Relaxed structures: P4/nmm LaCuOSe(102) on Fd-3m Ge(100)

1 cell of LaCuOSe(102) on 3 of Ge(100), with [010] along [011]; the film is strained by +0.8% and −1.0% in the plane and +0.2% along its normal. The learned potential PET-MAD placed the film on the substrate, for up to three pairs of terminations. DFT then relaxed up to 6 Å on each side of the interface, with the rest of the substrate held and the rest of the film rigid, and the same atoms of each slab alone.

The interface (14 Cu, 48 Ge, 6 H, 14 La, 14 O and 14 Se atoms), relaxed in r2SCAN+rVV10:
110
Lattice="4.0008 0 0 0 12.0024 0 0 0 57.6" pbc="T T F"
H 1.194 2.016 7.043
H 2.812 2.007 7.048
H 1.194 6.016 7.043
H 2.812 6.008 7.048
H 1.194 10.017 7.043
H 2.812 10.009 7.048
Ge 0.005 2.009 7.988
Ge 0.005 6.01 7.988
Ge 0.005 10.011 7.988
Ge 0.003 0.008 9.365
Ge 0.003 4.009 9.365
Ge 0.003 8.01 9.365
Ge 2.004 0.005 10.774
Ge 2.004 4.005 10.774
Ge 2.004 8.006 10.774
Ge 2.001 2.004 12.195
Ge 2.001 6.005 12.195
Ge 2.001 10.006 12.195
Ge 0 2 13.612
Ge 0 6.001 13.612
Ge 0 10.002 13.612
Ge 0 0 15.026
Ge 0 4.001 15.026
Ge 0 8.002 15.026
Ge 2 0 16.441
Ge 2 4.001 16.441
Ge 2 8.002 16.441
Ge 2 2 17.855
Ge 2 6.001 17.855
Ge 2 10.002 17.855
Ge 0 2 19.27
Ge 0 6.001 19.27
Ge 0 10.002 19.27
Ge 0 0 20.684
Ge 0 4.001 20.684
Ge 0 8.002 20.684
Ge 2 0 22.099
Ge 2 4.001 22.099
Ge 2 8.002 22.099
Ge 2 2 23.513
Ge 2 6.001 23.513
Ge 2 10.002 23.513
Ge 0 2.011 24.946
Ge 4 5.978 24.933
Ge 4 9.979 24.939
Ge 0 11.975 26.337
Ge 3.998 4.012 26.385
Ge 3.999 7.963 26.373
Ge 1.997 3.899 27.816
Ge 1.999 7.992 27.825
Ge 2.001 12 27.758
Ge 1.987 1.943 29.227
Ge 1.992 5.918 29.234
Ge 1.985 9.976 29.195
Cu 3.99 5.924 30.74
O 3.978 11.832 31.422
Se 3.976 8.382 31.709
La 3.98 2.073 31.877
Se 1.986 4.993 31.994
La 1.977 10.961 32.156
O 1.978 1.276 32.804
Cu 1.975 7.402 32.758
O 3.979 2.742 34.211
Cu 3.978 8.696 34.165
La 3.978 5.005 34.831
Se 3.977 11.145 34.758
La 1.978 1.804 35.066
Se 1.977 7.61 35.221
O 1.978 4.111 35.685
Cu 1.977 10.044 35.726
O 3.978 5.462 37.184
Cu 3.98 11.474 37.199
Se 3.977 1.934 37.685
La 3.979 7.733 37.829
La 1.977 4.557 38.041
Se 1.978 10.363 38.189
Cu 1.978 0.828 38.676
O 1.979 6.832 38.685
Cu 3.98 2.236 40.173
O 3.978 8.226 40.159
Se 3.977 4.699 40.659
La 3.979 10.497 40.803
La 1.977 7.321 41.015
Se 1.978 1.125 41.164
Cu 1.978 3.592 41.651
O 1.979 9.597 41.66
Cu 3.98 5 43.148
O 3.978 10.991 43.134
Se 3.977 7.463 43.634
La 3.979 1.259 43.778
La 1.977 10.086 43.99
Se 1.978 3.889 44.138
O 1.979 0.359 44.634
Cu 1.978 6.357 44.626
O 3.978 1.767 46.102
Cu 3.983 7.785 46.14
Se 3.978 10.226 46.579
La 3.978 4.058 46.686
La 1.976 0.845 46.948
Se 1.98 6.665 47.111
O 1.979 3.154 47.57
Cu 1.981 9.135 47.671
O 3.979 4.523 49.044
Cu 3.979 10.33 49.047
Se 3.975 0.996 49.73
La 3.979 6.786 49.745
La 1.977 3.638 49.821
Cu 1.976 11.697 49.975
Se 1.976 9.306 50.14
O 1.981 5.868 50.509

The strained slab of P4/nmm LaCuOSe(102) alone (14 Cu, 14 La, 14 O and 14 Se atoms), relaxed in r2SCAN+rVV10:
56
Lattice="4.0008 0 0 0 12.0024 0 0 0 33.6" pbc="T T F"
O 3.972 11.939 7.166
Se 3.971 8.48 7.549
Cu 3.972 6.104 7.744
La 3.972 2.165 7.876
La 1.971 11.01 7.936
Se 1.972 4.8 7.979
O 1.971 1.272 8.637
Cu 1.971 7.501 8.656
Cu 3.973 8.672 10.021
O 3.972 2.625 10.129
Se 3.973 11.134 10.597
La 3.972 4.952 10.744
La 1.971 1.722 11.011
Se 1.972 7.568 11.131
O 1.971 4.021 11.601
Cu 1.974 10.008 11.57
O 3.972 5.429 13.071
Cu 3.973 11.441 13.086
Se 3.971 1.901 13.572
La 3.973 7.7 13.716
La 1.97 4.524 13.928
Se 1.971 10.33 14.076
Cu 1.972 0.795 14.563
O 1.972 6.8 14.572
O 3.972 8.194 16.046
Cu 3.973 2.203 16.06
Se 3.971 4.666 16.546
La 3.973 10.464 16.69
La 1.97 7.288 16.902
Se 1.971 1.092 17.05
Cu 1.972 3.559 17.538
O 1.972 9.564 17.546
Cu 3.973 4.967 19.035
O 3.972 10.958 19.02
Se 3.971 7.43 19.521
La 3.973 1.226 19.665
La 1.97 10.053 19.877
Se 1.971 3.856 20.025
O 1.972 0.326 20.521
Cu 1.972 6.324 20.512
O 3.972 1.734 21.988
Cu 3.977 7.752 22.027
Se 3.972 10.193 22.466
La 3.972 4.025 22.573
La 1.969 0.812 22.835
Se 1.974 6.632 22.998
O 1.972 3.121 23.457
Cu 1.974 9.102 23.557
O 3.972 4.49 24.931
Cu 3.973 10.297 24.934
Se 3.969 0.962 25.617
La 3.973 6.753 25.632
La 1.971 3.605 25.708
Cu 1.97 11.665 25.862
Se 1.97 9.274 26.027
O 1.975 5.835 26.396
